Relaxed structures: P42/mnm MoO2(001) on P-3m1 SrZn2P2(0001)

3 cells of MoO2(001) on 5 of SrZn2P2(0001), with [110] along [1-100]; the film is strained by +1.4% and −2.4% in the plane and +0.9% along its normal. The learned potential PET-MAD placed the film on the substrate, for up to three pairs of terminations. DFT then relaxed up to 6 Å on each side of the interface, with the rest of the substrate held and the rest of the film rigid, and the same atoms of each slab alone.

The interface (27 Mo, 54 O, 40 P, 20 Sr and 40 Zn atoms), relaxed in r2SCAN+rVV10:
181
Lattice="0 7.0461 0 -10.1701 -3.523 0 0 0 53.76" pbc="T T F"
Zn -8.138 -2.347 7.353
Zn -6.104 1.176 7.353
Zn -2.036 1.176 7.353
Zn -4.07 4.699 7.353
Zn -0.002 4.699 7.353
P -6.105 -1.174 7.7
P -8.139 2.349 7.7
P -4.071 2.349 7.7
P -0.003 2.349 7.7
P -2.037 5.872 7.7
Sr -8.138 0.001 9.766
Sr -4.07 0.001 9.766
Sr -0.002 0.001 9.766
Sr -6.104 3.524 9.766
Sr -2.036 3.524 9.766
P -8.137 -2.349 11.702
P -6.103 1.174 11.702
P -2.035 1.174 11.702
P -4.069 4.697 11.702
P -0.001 4.697 11.702
Zn -6.102 -1.174 12.365
Zn -8.136 2.349 12.365
Zn -4.068 2.349 12.365
Zn 0 2.349 12.365
Zn -2.034 5.872 12.365
Zn -8.136 -2.349 14.208
Zn -6.102 1.174 14.208
Zn -2.034 1.174 14.208
Zn -4.068 4.697 14.208
Zn 0 4.697 14.208
P -6.102 -1.174 14.875
P -8.136 2.349 14.875
P -4.068 2.349 14.875
P 0 2.349 14.875
P -2.034 5.872 14.875
Sr -8.136 0 16.826
Sr -4.068 0 16.826
Sr 0 0 16.826
Sr -6.102 3.523 16.826
Sr -2.034 3.523 16.826
P -8.136 -2.349 18.777
P -6.102 1.174 18.777
P -2.034 1.174 18.777
P -4.068 4.697 18.777
P 0 4.697 18.777
Zn -6.102 -1.174 19.444
Zn -8.136 2.349 19.444
Zn -4.068 2.349 19.444
Zn 0 2.349 19.444
Zn -2.034 5.872 19.444
Zn -8.136 -2.349 21.287
Zn -6.102 1.174 21.287
Zn -2.034 1.174 21.287
Zn -4.068 4.697 21.287
Zn 0 4.697 21.287
P -6.102 -1.174 21.954
P -8.136 2.349 21.954
P -4.068 2.349 21.954
P 0 2.349 21.954
P -2.034 5.872 21.954
Sr -8.136 0 23.905
Sr -4.068 0 23.905
Sr 0 0 23.905
Sr -6.102 3.523 23.905
Sr -2.034 3.523 23.905
P -8.136 -2.349 25.856
P -6.102 1.174 25.856
P -2.034 1.174 25.856
P -4.068 4.697 25.856
P 0 4.697 25.856
Zn -6.102 -1.174 26.523
Zn -8.136 2.349 26.523
Zn -4.068 2.349 26.523
Zn 0 2.349 26.523
Zn -2.034 5.872 26.523
Zn -8.136 -2.349 28.366
Zn -6.102 1.174 28.366
Zn -2.034 1.174 28.366
Zn -4.068 4.697 28.366
Zn 0 4.697 28.366
P -10.152 -1.184 29.043
P -6.121 -1.184 29.042
P -4.071 2.355 29.01
P -2.031 5.878 29.011
P -8.137 2.344 29.068
Sr -4.11 0.009 30.927
Sr -1.996 3.532 30.928
Sr -6.064 3.496 31.003
Sr -0.041 7.019 31.007
Sr -8.138 0.003 31.058
P -2.185 1.243 32.795
P -3.927 4.764 32.791
P -8.138 -2.422 32.949
P -6.047 1.093 33.124
P -0.063 4.619 33.126
Zn -4.066 2.588 33.494
Zn -2.048 6.11 33.492
Zn -5.884 -1.321 33.722
Zn -8.139 2.094 33.651
Zn -0.226 2.205 33.721
Mo -8.142 -2.433 35.276
O -4.867 -1.035 35.494
O -8.153 -0.643 35.542
Mo -4.747 0.899 35.535
O -1.231 2.489 35.498
O -8.135 2.636 35.52
O -4.708 2.843 35.469
Mo -1.369 4.421 35.536
O -1.426 6.363 35.471
O -3.215 0.91 36.746
O -10.034 0.978 36.727
O -6.255 0.951 36.724
O -2.901 4.401 36.747
Mo -1.264 0.898 36.811
Mo -4.853 4.423 36.809
O -9.51 -2.582 36.873
Mo -8.144 1.005 36.905
O -6.777 4.489 36.874
Mo -4.738 0.912 38.032
Mo -1.379 4.433 38.035
O -4.744 -1.054 38.095
O -1.33 2.469 38.1
O -4.793 2.877 38.11
O -1.368 6.398 38.109
O -8.164 -0.593 38.174
O -8.122 2.525 38.2
Mo -8.144 -2.556 38.325
Mo -4.731 4.441 39.35
Mo -8.144 0.949 39.424
O -6.189 0.895 39.446
Mo -1.388 0.916 39.35
O -10.098 0.961 39.447
O -3.312 0.962 39.475
O -2.808 4.415 39.476
O -9.677 -2.625 39.569
O -6.611 4.5 39.571
Mo -8.144 -2.592 40.853
O -4.701 -1.053 40.852
O -8.197 -0.606 40.853
Mo -4.754 0.931 40.853
O -8.091 2.47 40.852
O -1.311 2.47 40.852
O -4.807 2.917 40.853
Mo -1.364 4.454 40.853
O -1.417 6.44 40.853
O -9.595 -2.621 42.252
O -6.205 0.902 42.252
O -10.085 0.959 42.253
O -3.304 0.959 42.253
O -2.815 4.425 42.252
O -6.694 4.483 42.253
Mo -8.143 0.93 42.449
Mo -1.363 0.93 42.449
Mo -4.753 4.453 42.449
Mo -8.143 -2.595 43.697
O -4.734 -1.048 43.693
O -8.167 -0.615 43.692
Mo -4.753 0.928 43.697
O -8.124 2.475 43.693
O -1.344 2.475 43.693
O -4.777 2.908 43.692
Mo -1.363 4.452 43.697
O -1.387 6.431 43.692
O -9.64 -2.613 44.97
O -10.039 0.948 44.974
Mo -8.143 0.927 45.019
O -6.25 0.91 44.97
O -3.259 0.948 44.974
Mo -1.363 0.927 45.019
O -2.86 4.433 44.97
O -6.649 4.471 44.974
Mo -4.753 4.45 45.019
Mo -8.145 -2.593 46.174
Mo -4.755 0.93 46.174
Mo -1.365 4.453 46.174
O -4.743 -0.914 46.391
O -8.154 -0.744 46.39
O -8.133 2.609 46.391
O -1.353 2.609 46.391
O -4.764 2.779 46.39
O -1.374 6.302 46.39

The strained slab of P42/mnm MoO2(001) alone (27 Mo and 54 O atoms), relaxed in r2SCAN+rVV10:
81
Lattice="0 7.0461 0 -10.1701 -3.523 0 0 0 24" pbc="T T F"
O -4.747 -0.97 6.579
O -8.168 -0.777 6.579
O -8.138 2.553 6.579
O -1.357 2.553 6.579
O -4.777 2.746 6.579
O -1.387 6.269 6.579
Mo -8.152 -2.635 6.718
Mo -4.762 0.888 6.718
Mo -1.372 4.411 6.718
O -9.64 -2.656 7.915
O -10.054 0.909 7.915
Mo -8.152 0.888 7.936
O -6.249 0.867 7.915
O -3.274 0.909 7.915
Mo -1.372 0.888 7.936
O -6.664 4.432 7.915
Mo -4.762 4.411 7.936
O -2.86 4.391 7.915
O -4.736 -1.085 9.23
O -8.178 -0.662 9.23
O -8.127 2.438 9.23
O -1.347 2.438 9.23
O -4.787 2.861 9.23
O -1.398 6.384 9.23
Mo -8.152 -2.635 9.29
Mo -4.762 0.888 9.29
Mo -1.372 4.411 9.29
Mo -8.152 0.888 10.486
Mo -1.372 0.888 10.486
Mo -4.762 4.411 10.486
O -9.639 -2.676 10.608
O -6.248 0.847 10.608
O -10.055 0.929 10.608
O -3.275 0.929 10.608
O -2.858 4.37 10.608
O -6.665 4.452 10.608
O -4.708 -1.097 11.95
O -8.098 2.426 11.95
O -1.318 2.426 11.95
Mo -8.152 -2.636 11.95
O -8.205 -0.65 11.95
Mo -4.761 0.887 11.95
O -4.815 2.874 11.95
Mo -1.371 4.41 11.95
O -1.425 6.397 11.95
O -9.603 -2.665 13.35
O -6.213 0.858 13.35
O -2.822 4.381 13.35
O -10.092 0.916 13.35
O -3.312 0.916 13.35
O -6.702 4.439 13.35
Mo -8.15 0.886 13.547
Mo -1.371 0.886 13.547
Mo -4.761 4.409 13.547
Mo -8.15 -2.638 14.794
O -4.741 -1.092 14.79
O -8.174 -0.659 14.789
Mo -4.76 0.885 14.794
O -8.132 2.431 14.79
O -1.351 2.431 14.79
O -4.784 2.865 14.789
Mo -1.37 4.408 14.794
O -1.394 6.388 14.789
O -9.647 -2.656 16.068
O -10.047 0.905 16.071
Mo -8.15 0.884 16.116
O -6.257 0.867 16.068
O -3.267 0.905 16.071
Mo -1.37 0.884 16.116
O -6.657 4.428 16.071
Mo -4.76 4.407 16.116
O -2.867 4.39 16.068
Mo -8.152 -2.637 17.271
Mo -4.762 0.886 17.271
Mo -1.372 4.409 17.271
O -4.75 -0.958 17.489
O -8.161 -0.788 17.487
O -8.14 2.565 17.489
O -1.36 2.565 17.489
O -4.771 2.735 17.487
O -1.381 6.258 17.487
